Relaxed structures: P63/mmc V2AlC(0001) on P63/mmc MoTe2(0001)

13 cells of V2AlC(0001) on 9 of MoTe2(0001), with [2-750] along [11-20]; the film is strained by +2.5% and +2.5% in the plane and −1.6% along its normal. The learned potential PET-MAD placed the film on the substrate, for up to three pairs of terminations. DFT then relaxed up to 6 Å on each side of the interface, with the rest of the substrate held and the rest of the film rigid, and the same atoms of each slab alone.

The interface (26 Al, 26 C, 36 Mo, 72 Te and 52 V atoms), relaxed in r2SCAN+rVV10:
212
Lattice="10.6375 0 0 -5.3187 9.2123 0 0 0 51.2" pbc="T T F"
Te 1.768 1.024 6.545
Te 5.314 1.024 6.545
Te 8.86 1.024 6.545
Te -0.005 4.094 6.545
Te 3.541 4.094 6.545
Te 7.087 4.094 6.545
Te -1.778 7.165 6.545
Te 1.768 7.165 6.545
Te 5.314 7.165 6.545
Mo -0.007 2.048 8.335
Mo 3.539 2.048 8.335
Mo 7.085 2.048 8.335
Mo -1.78 5.119 8.335
Mo 1.766 5.119 8.335
Mo 5.312 5.119 8.335
Mo -3.553 8.19 8.335
Mo -0.007 8.19 8.335
Mo 3.539 8.19 8.335
Te 1.767 1.024 10.129
Te 5.313 1.024 10.129
Te 8.859 1.024 10.129
Te -0.006 4.094 10.129
Te 3.54 4.094 10.129
Te 7.086 4.094 10.129
Te -1.779 7.165 10.129
Te 1.767 7.165 10.129
Te 5.313 7.165 10.129
Te 0 2.047 13.606
Te 3.546 2.047 13.606
Te 7.092 2.047 13.606
Te -1.773 5.118 13.606
Te 1.773 5.118 13.606
Te 5.319 5.118 13.606
Te -3.546 8.189 13.606
Te 0 8.189 13.606
Te 3.546 8.189 13.606
Mo 1.773 1.024 15.402
Mo 5.319 1.024 15.402
Mo 8.865 1.024 15.402
Mo 0 4.094 15.402
Mo 3.546 4.094 15.402
Mo 7.092 4.094 15.402
Mo -1.773 7.165 15.402
Mo 1.773 7.165 15.402
Mo 5.319 7.165 15.402
Te 0 2.047 17.197
Te 3.546 2.047 17.197
Te 7.092 2.047 17.197
Te -1.773 5.118 17.197
Te 1.773 5.118 17.197
Te 5.319 5.118 17.197
Te -3.546 8.189 17.197
Te 0 8.189 17.197
Te 3.546 8.189 17.197
Te 1.773 1.024 20.726
Te 5.319 1.024 20.726
Te 8.865 1.024 20.726
Te 0 4.094 20.726
Te 3.546 4.094 20.726
Te 7.092 4.094 20.726
Te -1.773 7.165 20.726
Te 1.773 7.165 20.726
Te 5.319 7.165 20.726
Mo 0 2.047 22.522
Mo 3.546 2.047 22.522
Mo 7.092 2.047 22.522
Mo -1.773 5.118 22.522
Mo 1.773 5.118 22.522
Mo 5.319 5.118 22.522
Mo -3.546 8.189 22.522
Mo 0 8.189 22.522
Mo 3.546 8.189 22.522
Te 1.773 1.024 24.317
Te 5.319 1.024 24.317
Te 8.865 1.024 24.317
Te 0 4.094 24.317
Te 3.546 4.094 24.317
Te 7.092 4.094 24.317
Te -1.773 7.165 24.317
Te 1.773 7.165 24.317
Te 5.319 7.165 24.317
Te 0.029 2.001 27.848
Te 7.131 2.007 27.772
Te -1.712 5.074 27.781
Te 5.298 5.083 27.793
Te -3.54 8.207 27.75
Te 0.031 8.221 27.78
Te 3.516 8.163 27.788
Te 3.578 2.075 27.886
Te 1.763 5.089 27.868
Mo 7.117 4.063 29.529
Mo -1.765 7.171 29.508
Mo 5.337 7.16 29.53
Mo 1.815 0.982 29.633
Mo 5.387 1.025 29.613
Mo 8.866 0.981 29.593
Mo 1.746 7.157 29.605
Mo 0.009 4.03 29.658
Mo 3.541 4.137 29.689
Te -1.799 5.141 31.329
Te -3.523 8.111 31.337
Te 7.163 2.076 31.449
Te 5.412 5.145 31.357
Te 3.563 8.129 31.419
Te -0.05 8.189 31.4
Te 0.009 1.934 31.481
Te 3.621 2.047 31.496
Te 1.716 5.144 31.516
V 3.15 4.231 33.843
V 10.126 0.693 33.88
V 2.364 1.414 33.866
V 5.217 2.119 33.857
V 8.054 2.789 33.894
V 0.317 3.515 33.851
V 6 4.962 33.905
V -1.747 5.622 33.906
V 1.114 6.35 33.879
V 3.954 7.103 33.892
V -3.779 7.795 33.914
V -0.894 8.486 33.897
V 1.933 9.197 33.893
C 1.126 0.235 34.924
C 3.985 0.939 34.918
C 6.843 1.631 34.941
C -0.914 2.348 34.916
C 1.944 3.057 34.911
C 4.787 3.761 34.914
C 7.652 4.46 34.921
C -0.098 5.169 34.921
C 2.751 5.874 34.917
C 5.609 6.612 34.921
C -2.14 7.302 34.916
C 0.719 8.013 34.941
C 3.57 8.732 34.941
V 5.621 0.469 36.029
V 8.494 1.162 36.026
V 0.718 1.878 36.029
V 3.576 2.587 36.031
V 6.438 3.287 36.033
V -1.327 3.996 36.026
V 1.535 4.699 36.034
V 4.389 5.414 36.029
V -3.38 6.125 36.039
V -0.514 6.836 36.038
V 2.34 7.536 36.029
V 5.209 8.251 36.034
V -2.559 8.966 36.033
Al 10.121 0.692 38.168
Al 2.347 1.401 38.168
Al 5.211 2.11 38.168
Al 8.075 2.818 38.168
Al 0.302 3.527 38.168
Al 3.166 4.236 38.168
Al 6.029 4.944 38.168
Al -1.744 5.653 38.168
Al 1.12 6.361 38.168
Al 3.984 7.07 38.168
Al -3.79 7.779 38.168
Al -0.926 8.487 38.168
Al 1.938 9.196 38.168
V 5.619 0.458 40.299
V 8.483 1.166 40.299
V 0.71 1.875 40.299
V 3.574 2.583 40.299
V 6.438 3.292 40.299
V -1.336 4.001 40.299
V 1.528 4.709 40.299
V 4.392 5.418 40.299
V -3.382 6.127 40.299
V -0.518 6.835 40.299
V 2.346 7.544 40.299
V 5.21 8.252 40.299
V -2.563 8.961 40.299
C 1.119 0.222 41.397
C 3.983 0.931 41.397
C 6.847 1.639 41.397
C -0.926 2.348 41.397
C 1.938 3.057 41.397
C 4.802 3.765 41.397
C 7.666 4.474 41.397
C -0.108 5.183 41.397
C 2.756 5.891 41.397
C 5.62 6.6 41.397
C -2.154 7.309 41.397
C 0.71 8.017 41.397
C 3.574 8.726 41.397
V 10.122 0.692 42.493
V 2.348 1.401 42.493
V 5.212 2.11 42.493
V 8.076 2.818 42.493
V 0.303 3.527 42.493
V 3.166 4.236 42.493
V 6.03 4.944 42.493
V -1.743 5.653 42.493
V 1.121 6.362 42.493
V 3.985 7.07 42.493
V -3.789 7.779 42.493
V -0.925 8.488 42.493
V 1.939 9.196 42.493
Al 5.626 0.459 44.672
Al 8.49 1.168 44.672
Al 0.717 1.877 44.672
Al 3.581 2.585 44.672
Al 6.444 3.294 44.672
Al -1.329 4.003 44.672
Al 1.535 4.711 44.672
Al 4.399 5.42 44.672
Al -3.375 6.128 44.672
Al -0.511 6.837 44.672
Al 2.353 7.546 44.672
Al 5.217 8.254 44.672
Al -2.556 8.963 44.672

The strained slab of P63/mmc V2AlC(0001) alone (26 Al, 26 C and 52 V atoms), relaxed in r2SCAN+rVV10:
104
Lattice="10.6375 0 0 -5.3187 9.2123 0 0 0 24" pbc="T T F"
V 10.126 0.688 6.609
V 2.352 1.396 6.609
V 5.216 2.105 6.609
V 8.08 2.814 6.609
V 0.306 3.522 6.609
V 3.17 4.231 6.609
V 6.034 4.94 6.609
V -1.739 5.648 6.609
V 1.125 6.357 6.609
V 3.989 7.066 6.609
V -3.785 7.774 6.609
V -0.921 8.483 6.609
V 1.943 9.191 6.609
C 1.128 0.215 7.61
C 3.992 0.923 7.61
C 6.856 1.632 7.61
C -0.918 2.341 7.61
C 1.947 3.049 7.61
C 4.81 3.758 7.61
C 7.674 4.466 7.61
C -0.099 5.175 7.61
C 2.765 5.884 7.61
C 5.629 6.592 7.61
C -2.145 7.301 7.61
C 0.719 8.01 7.61
C 3.583 8.718 7.61
V 5.633 0.449 8.737
V 8.496 1.158 8.737
V 0.723 1.867 8.737
V 3.587 2.575 8.737
V 6.451 3.284 8.737
V -1.323 3.993 8.737
V 1.541 4.701 8.737
V 4.405 5.41 8.737
V -3.368 6.119 8.737
V -0.504 6.827 8.737
V 2.36 7.536 8.737
V 5.223 8.244 8.737
V -2.55 8.953 8.737
Al 10.13 0.686 10.877
Al 2.356 1.395 10.877
Al 5.221 2.104 10.877
Al 8.084 2.812 10.877
Al 0.311 3.521 10.877
Al 3.175 4.229 10.877
Al 6.039 4.938 10.877
Al -1.735 5.647 10.877
Al 1.129 6.355 10.877
Al 3.993 7.064 10.877
Al -3.78 7.773 10.877
Al -0.917 8.481 10.877
Al 1.947 9.19 10.877
V 5.629 0.452 13.008
V 8.492 1.16 13.008
V 0.719 1.869 13.008
V 3.583 2.577 13.008
V 6.447 3.286 13.008
V -1.327 3.995 13.008
V 1.537 4.703 13.008
V 4.401 5.412 13.008
V -3.372 6.121 13.008
V -0.508 6.829 13.008
V 2.355 7.538 13.008
V 5.219 8.246 13.008
V -2.554 8.955 13.008
C 1.129 0.216 14.107
C 3.993 0.925 14.107
C 6.856 1.633 14.107
C -0.917 2.342 14.107
C 1.947 3.051 14.107
C 4.811 3.759 14.107
C 7.675 4.468 14.107
C -0.099 5.177 14.107
C 2.765 5.885 14.107
C 5.629 6.594 14.107
C -2.144 7.303 14.107
C 0.719 8.011 14.107
C 3.583 8.72 14.107
V 10.131 0.686 15.201
V 2.357 1.395 15.201
V 5.221 2.104 15.201
V 8.085 2.812 15.201
V 0.312 3.521 15.201
V 3.176 4.23 15.201
V 6.04 4.938 15.201
V -1.734 5.647 15.201
V 1.13 6.355 15.201
V 3.994 7.064 15.201
V -3.78 7.773 15.201
V -0.916 8.482 15.201
V 1.948 9.19 15.201
Al 5.636 0.453 17.381
Al 8.499 1.162 17.381
Al 0.726 1.87 17.381
Al 3.59 2.579 17.381
Al 6.454 3.288 17.381
Al -1.32 3.997 17.381
Al 1.544 4.705 17.381
Al 4.408 5.414 17.381
Al -3.365 6.122 17.381
Al -0.502 6.831 17.381
Al 2.362 7.54 17.381
Al 5.226 8.248 17.381
Al -2.547 8.957 17.381
